Relaxed structures: Fm-3m LiCl(100) on R-3m BaSiF6(10-10)

4 cells of LiCl(100) on 1 of BaSiF6(10-10), with [01-1] along [0001]; the film is strained by −0.8% and −3.5% in the plane and +1.7% along its normal. The learned potential PET-MAD placed the film on the substrate, for up to three pairs of terminations. DFT then relaxed up to 6 Å on each side of the interface, with the rest of the substrate held and the rest of the film rigid, and the same atoms of each slab alone.

The interface (9 Ba, 32 Cl, 54 F, 32 Li and 9 Si atoms), relaxed in r2SCAN+rVV10:
136
Lattice="6.9385 0 0 0 7.1311 0 0 0 53.76" pbc="T T F"
F 4.619 7.128 7.189
F 6.694 1.175 7.847
F 6.703 5.965 7.849
Si 5.69 0.002 8.483
Ba 2.178 0.002 8.664
F 4.68 1.203 9.21
F 4.688 5.926 9.213
F 0.153 3.567 9.312
F 2.195 2.389 9.849
F 2.198 4.743 9.848
F 6.655 0.005 9.928
Si 1.205 3.567 10.593
Ba 4.721 3.567 10.628
F 2.455 0 11.35
F 0.264 4.763 11.35
F 0.265 2.373 11.351
F 2.275 3.567 11.911
F 4.457 1.182 12.027
F 4.459 5.947 12.028
Si 3.466 0 12.722
Ba 6.924 0.003 12.69
F 2.47 1.187 13.405
F 4.782 3.566 13.406
F 2.47 5.944 13.405
F 4.469 0 14.09
F 6.782 2.378 14.092
F 6.782 4.753 14.092
Ba 2.313 3.566 14.778
Si 5.782 3.566 14.778
F 0.157 0 15.465
F 4.782 2.378 15.463
F 4.782 4.753 15.463
F 6.782 3.566 16.149
F 2.156 1.187 16.151
F 2.156 5.944 16.151
Si 1.156 0 16.836
Ba 4.626 0 16.836
F 0.157 1.187 17.522
F 2.47 3.566 17.524
F 0.157 5.944 17.522
F 2.156 0 18.207
F 4.469 2.378 18.209
F 4.469 4.753 18.209
Ba 0 3.566 18.895
Si 3.469 3.566 18.895
F 4.783 0 19.582
F 2.47 2.378 19.58
F 2.47 4.753 19.58
F 6.782 1.187 20.268
F 4.469 3.566 20.266
F 6.782 5.944 20.268
Si 5.783 7.13 20.949
Ba 2.315 7.129 20.953
F 4.787 1.184 21.634
F 4.789 5.947 21.641
F 0.063 3.552 21.748
F 6.785 0.002 22.323
F 2.071 2.365 22.324
F 2.071 4.75 22.301
Ba 4.558 3.559 23.008
Si 1.128 3.566 23.07
F 2.616 7.112 23.651
F 0.145 2.392 23.826
F 0.146 4.748 23.811
F 2.191 3.579 24.344
F 4.594 1.179 24.4
F 4.573 5.902 24.42
Ba 0.147 0.001 25.048
Si 3.564 7.121 25.066
F 2.579 1.184 25.687
F 2.55 5.966 25.723
F 4.629 7.12 26.409
Cl 6.91 1.692 28.094
Cl 6.903 5.312 28.118
Li 5 7.069 28.283
Li 1.693 3.499 28.478
Cl 3.406 1.764 28.597
Li 5.155 3.49 28.574
Cl 3.42 5.226 28.579
Li 1.768 7.052 28.597
Li 3.43 1.717 31.007
Cl 1.641 3.493 31.03
Cl 5.2 3.492 31.041
Li 3.433 5.269 31.001
Li 6.881 5.296 31.035
Cl 1.66 7.058 31.04
Cl 5.182 7.059 31.02
Li 6.883 1.692 31.069
Cl 3.422 1.708 33.617
Cl 6.891 1.708 33.617
Li 1.687 3.491 33.617
Li 5.156 3.491 33.617
Cl 3.422 5.274 33.617
Cl 6.891 5.274 33.617
Li 1.687 7.056 33.617
Li 5.156 7.056 33.617
Li 3.422 1.708 36.2
Li 6.891 1.708 36.2
Cl 1.687 3.491 36.2
Cl 5.156 3.491 36.2
Li 3.422 5.274 36.2
Li 6.891 5.274 36.2
Cl 1.687 7.056 36.2
Cl 5.156 7.056 36.2
Cl 3.422 1.708 38.784
Cl 6.891 1.708 38.784
Li 1.687 3.491 38.784
Li 5.156 3.491 38.784
Cl 3.422 5.274 38.784
Cl 6.891 5.274 38.784
Li 1.687 7.056 38.784
Li 5.156 7.056 38.784
Li 3.422 1.708 41.367
Li 6.891 1.708 41.367
Cl 1.687 3.491 41.367
Cl 5.156 3.491 41.367
Li 3.422 5.274 41.367
Li 6.891 5.274 41.367
Cl 1.687 7.056 41.367
Cl 5.156 7.056 41.367
Cl 3.422 1.706 43.921
Cl 6.891 1.706 43.921
Cl 3.422 5.271 43.921
Cl 6.891 5.271 43.921
Li 1.693 3.495 43.988
Li 5.162 3.495 43.988
Li 1.693 7.06 43.988
Li 5.162 7.06 43.988
Li 3.424 1.71 46.372
Li 6.893 1.71 46.372
Li 3.424 5.275 46.372
Li 6.893 5.275 46.372
Cl 1.69 3.488 46.556
Cl 5.159 3.488 46.556
Cl 1.69 7.053 46.556
Cl 5.159 7.053 46.556

The strained slab of Fm-3m LiCl(100) alone (32 Cl and 32 Li atoms), relaxed in r2SCAN+rVV10:
64
Lattice="6.9385 0 0 0 7.1311 0 0 0 32" pbc="T T F"
Cl 3.426 1.694 6.935
Cl 6.894 1.692 6.935
Cl 3.429 5.262 6.936
Cl 6.899 5.255 6.935
Li 1.692 3.479 7.132
Li 5.162 3.482 7.129
Li 1.694 7.047 7.13
Li 5.163 7.046 7.131
Li 3.426 1.698 9.492
Li 6.896 1.696 9.491
Li 3.428 5.263 9.488
Li 6.896 5.262 9.493
Cl 1.692 3.479 9.573
Cl 5.16 3.477 9.572
Cl 1.694 7.043 9.572
Cl 5.162 7.043 9.573
Cl 3.426 1.697 12.126
Cl 6.895 1.697 12.126
Li 1.691 3.48 12.126
Li 5.16 3.48 12.126
Cl 3.426 5.262 12.126
Cl 6.895 5.262 12.126
Li 1.691 7.045 12.126
Li 5.16 7.045 12.126
Li 3.426 1.697 14.71
Li 6.895 1.697 14.71
Cl 1.691 3.48 14.71
Cl 5.16 3.48 14.71
Li 3.426 5.262 14.71
Li 6.895 5.262 14.71
Cl 1.691 7.045 14.71
Cl 5.16 7.045 14.71
Cl 3.426 1.697 17.293
Cl 6.895 1.697 17.293
Li 1.691 3.48 17.293
Li 5.16 3.48 17.293
Cl 3.426 5.262 17.293
Cl 6.895 5.262 17.293
Li 1.691 7.045 17.293
Li 5.16 7.045 17.293
Li 3.426 1.697 19.877
Li 6.895 1.697 19.877
Cl 1.691 3.48 19.877
Cl 5.16 3.48 19.877
Li 3.426 5.262 19.877
Li 6.895 5.262 19.877
Cl 1.691 7.045 19.877
Cl 5.16 7.045 19.877
Cl 3.426 1.694 22.431
Cl 6.896 1.694 22.431
Cl 3.426 5.26 22.431
Cl 6.896 5.26 22.431
Li 1.697 3.484 22.498
Li 5.167 3.484 22.498
Li 1.697 7.049 22.498
Li 5.167 7.049 22.498
Li 3.428 1.698 24.882
Li 6.897 1.698 24.882
Li 3.428 5.264 24.882
Li 6.897 5.264 24.882
Cl 1.694 3.477 25.065
Cl 5.163 3.477 25.065
Cl 1.694 7.042 25.065
Cl 5.163 7.042 25.065
